Relaxed crystal structures

CoIrGe (Pnma), relaxed in r2SCAN:
{"group": "Pnma", "cell": {"a": 5.149, "b": 3.987, "c": 7.68}, "sites": [["Co", "4c", 0.0352, 0.25, 0.7268], ["Ir", "4c", 0.1865, 0.25, 0.0589], ["Ge", "4c", 0.1877, 0.25, 0.3876]]}
